Relaxed structures from a DFT study of ZrCpCl2 adsorbed on Si-terminated ZrSi2(021) (axes c < a < b)

They can include metastable forms and reference structures, such as a clean host or a free molecule. Learned potentials proposed many of the starting structures, and made any amorphous part.

A slab (C5Cl2H5Si36Zr19), relaxed in rev-vdW-DF2 with the first 30 atoms held:
67
Lattice="9.9472 0 0 -3.7619 9.2084 0 0 0 27.5" pbc="T T F"
Si 2.498 0.55 6
Si 4.559 3.619 6
Si 6.621 6.689 6
Si 7.399 1.712 6.352
Si -0.487 4.781 6.352
Si 1.575 7.851 6.352
Zr 9.669 0.187 7.045
Zr 1.783 3.256 7.045
Zr 3.845 6.326 7.045
Zr 4.782 1.242 7.301
Zr 6.844 4.311 7.301
Zr -1.041 7.381 7.301
Si -0.833 2.787 7.993
Si 1.229 5.856 7.993
Si 3.291 8.926 7.993
Si 2.007 0.879 8.345
Si 4.068 3.949 8.345
Si 6.13 7.018 8.345
Si 5.917 2.707 9.291
Si -1.969 5.777 9.291
Si 0.093 8.846 9.291
Si 8.756 0.8 9.642
Si 0.871 3.869 9.642
Si 2.932 6.939 9.642
Zr 3.141 2.345 10.335
Zr 5.202 5.414 10.335
Zr -2.683 8.484 10.335
Zr 6.14 0.33 10.591
Zr 8.202 3.4 10.591
Zr 0.316 6.469 10.591
Si 0.508 1.887 11.294
Si 2.57 4.957 11.31
Si 4.63 8.024 11.309
Si 5.422 3.035 11.636
Si -2.459 6.111 11.636
Si -0.394 9.174 11.632
Si 7.247 1.792 12.588
Si -0.618 4.892 12.589
Si 1.452 7.934 12.576
Si 2.257 2.939 13.034
Si 4.312 6.013 13.031
Si -3.566 9.079 13.032
Zr 4.576 1.37 13.59
Zr 6.638 4.451 13.587
Zr -1.237 7.525 13.589
Zr -0.404 2.499 13.882
Zr 1.685 5.574 14.017
Zr 3.724 8.612 14.014
Si 4.016 3.962 14.468
Si 6.1 7.065 14.463
Si 1.826 1.001 14.559
Si 6.995 1.994 14.902
Si -0.901 5.049 14.904
Si 1.112 8.162 14.88
Zr 4.397 5.964 16.295
H 7.003 4.164 16.746
Cl 1.911 5.539 16.693
Cl 3.838 8.423 16.689
C 6.273 4.686 17.36
H 7.194 6.712 17.599
H 4.695 3.129 17.678
C 6.382 6.024 17.823
C 5.066 4.135 17.866
C 5.245 6.295 18.631
C 4.434 5.132 18.657
H 5.026 7.239 19.124
H 3.484 5.03 19.174

A slab (C5Cl2H5Si36Zr19), relaxed in rev-vdW-DF2 with the first 30 atoms held:
67
Lattice="9.9472 0 0 -3.7619 9.2084 0 0 0 27.5" pbc="T T F"
Si 2.498 0.55 6
Si 4.559 3.619 6
Si 6.621 6.689 6
Si 7.399 1.712 6.352
Si -0.487 4.781 6.352
Si 1.575 7.851 6.352
Zr 9.669 0.187 7.045
Zr 1.783 3.256 7.045
Zr 3.845 6.326 7.045
Zr 4.782 1.242 7.301
Zr 6.844 4.311 7.301
Zr -1.041 7.381 7.301
Si -0.833 2.787 7.993
Si 1.229 5.856 7.993
Si 3.291 8.926 7.993
Si 2.007 0.879 8.345
Si 4.068 3.949 8.345
Si 6.13 7.018 8.345
Si 5.917 2.707 9.291
Si -1.969 5.777 9.291
Si 0.093 8.846 9.291
Si 8.756 0.8 9.642
Si 0.871 3.869 9.642
Si 2.932 6.939 9.642
Zr 3.141 2.345 10.335
Zr 5.202 5.414 10.335
Zr -2.683 8.484 10.335
Zr 6.14 0.33 10.591
Zr 8.202 3.4 10.591
Zr 0.316 6.469 10.591
Si 0.507 1.886 11.294
Si 2.57 4.957 11.309
Si 4.63 8.024 11.311
Si 5.422 3.035 11.636
Si -2.46 6.111 11.636
Si -0.395 9.173 11.632
Si 7.246 1.792 12.591
Si -0.618 4.891 12.586
Si 1.452 7.934 12.576
Si 2.255 2.937 13.031
Si 4.312 6.013 13.031
Si -3.567 9.076 13.036
Zr 4.575 1.369 13.589
Zr 6.637 4.45 13.586
Zr -1.238 7.524 13.59
Zr -0.404 2.499 13.882
Zr 1.684 5.574 14.011
Zr 3.724 8.611 14.019
Si 4.013 3.959 14.462
Si 6.097 7.06 14.47
Si 1.826 1.002 14.559
Si 6.993 1.998 14.907
Si -0.897 5.049 14.899
Si 1.112 8.162 14.88
Zr 4.384 5.947 16.296
Cl 1.896 5.543 16.686
Cl 3.845 8.412 16.696
H 7.109 4.339 16.759
C 6.31 4.753 17.369
H 4.867 3.047 17.513
C 5.134 4.067 17.777
H 7.031 6.832 17.778
C 6.279 6.06 17.922
C 4.383 4.949 18.599
C 5.086 6.179 18.687
H 3.425 4.728 19.06
H 4.759 7.063 19.227
